Relaxed point defects in LaSr2Al2O7 (I4/mmm)

Each is one defect in a periodic cell, named by the atoms that it adds and removes. Nearby atoms may have rearranged, and its site needn't be the most stable one. Unless it was free, the lattice is the bulk crystal's, which may come from another functional.

One O vacancy (Al18La9O62Sr18, net moment 6.6 μB), relaxed in r2SCAN:
107
Lattice="11.3791 0 0 -5.6896 -5.6896 10.0203 0 -22.7583 20.0406" pbc="T T T"
O 3.837 0 0
O 7.542 0 0
O 0 -1.823 1.707
O 3.785 -1.891 1.839
O 7.594 -1.891 1.839
O 3.787 -3.787 3.834
O 7.592 -3.787 3.834
O 0 -3.74 3.818
O 5.69 -5.69 6.113
O 1.95 -5.69 6.202
O 9.43 -5.69 6.202
Sr 0 -3.79 6.338
Sr 3.781 -3.781 6.322
Sr 7.598 -3.781 6.322
Al 5.69 -5.69 7.892
Al -1.906 -5.69 8.092
Al 1.906 -5.69 8.092
O 1.904 -7.58 8.181
O 9.475 -7.58 8.181
O 0 -5.69 8.153
O 5.69 -7.512 8.313
O 3.867 -5.69 8.313
O 7.512 -5.69 8.313
La 0 -11.379 10.02
La 3.802 -11.379 10.02
La 7.577 -11.379 10.02
O -1.906 -9.473 10.02
O 1.906 -9.473 10.02
O 5.69 -9.527 10.02
La -3.736 -7.643 10.02
La 0 -7.577 10.02
La 3.736 -7.643 10.02
O 0 -13.282 11.851
O 3.799 -13.284 11.859
Al 5.69 -13.285 11.948
O 7.58 -13.284 11.859
O -1.903 -11.379 11.851
O 1.903 -11.379 11.851
O 5.69 -11.379 11.888
O -3.799 -9.475 11.859
O 0 -9.476 11.851
O 3.799 -9.475 11.859
Al 5.69 -9.473 11.948
Al 1.894 -13.273 11.968
Al 9.485 -13.273 11.968
Al -1.894 -9.485 11.968
Al 1.894 -9.485 11.968
Sr 0 -15.169 13.703
Sr 3.781 -15.16 13.718
Sr 7.598 -15.16 13.718
Sr -3.79 -11.379 13.703
Sr 0 -11.379 13.689
Sr 3.79 -11.379 13.703
O 5.69 -13.329 13.838
O -1.903 -13.282 13.854
O 1.903 -13.282 13.854
O 3.787 -15.166 16.207
O 7.592 -15.166 16.207
O 0 -15.119 16.222
Sr -1.909 -13.288 16.343
Sr 1.909 -13.288 16.343
Sr 1.9 -17.069 16.358
Sr 5.69 -17.069 16.372
Sr 9.48 -17.069 16.358
Sr 5.69 -13.279 16.358
Al 0 -18.975 18.113
Al 3.796 -18.963 18.093
Al 7.583 -18.963 18.093
Al -3.796 -15.175 18.093
Al 0 -15.162 18.113
Al 3.796 -15.175 18.093
O 1.891 -18.973 18.201
O 5.69 -18.972 18.21
O 9.488 -18.973 18.201
O 0 -17.069 18.173
O 3.787 -17.069 18.21
O 7.593 -17.069 18.21
O -1.891 -15.164 18.201
O 1.891 -15.164 18.201
O 5.69 -15.166 18.21
La 5.69 -20.87 20.041
La -1.954 -20.804 20.041
La 1.954 -20.804 20.041
O -3.784 -18.975 20.041
O 3.784 -18.975 20.041
O 0 -18.921 20.041
O -1.823 -22.758 21.748
O 1.823 -22.758 21.748
O 0 -20.935 21.748
O 5.69 -22.758 21.908
O -3.785 -20.867 21.88
O 3.785 -20.867 21.88
Al 3.783 -22.758 21.968
Al 7.596 -22.758 21.968
Al 0 -22.758 22.169
Sr -1.909 -24.667 23.738
Sr 1.909 -24.667 23.738
Sr 5.69 -24.658 23.723
O -3.74 -22.758 23.859
O 0 -22.758 23.948
O 3.74 -22.758 23.859
O -1.903 -24.661 26.227
O 1.903 -24.661 26.227
O 5.69 -24.708 26.243
O -1.904 -26.557 28.222
O 1.904 -26.557 28.222
O 5.69 -26.625 28.354
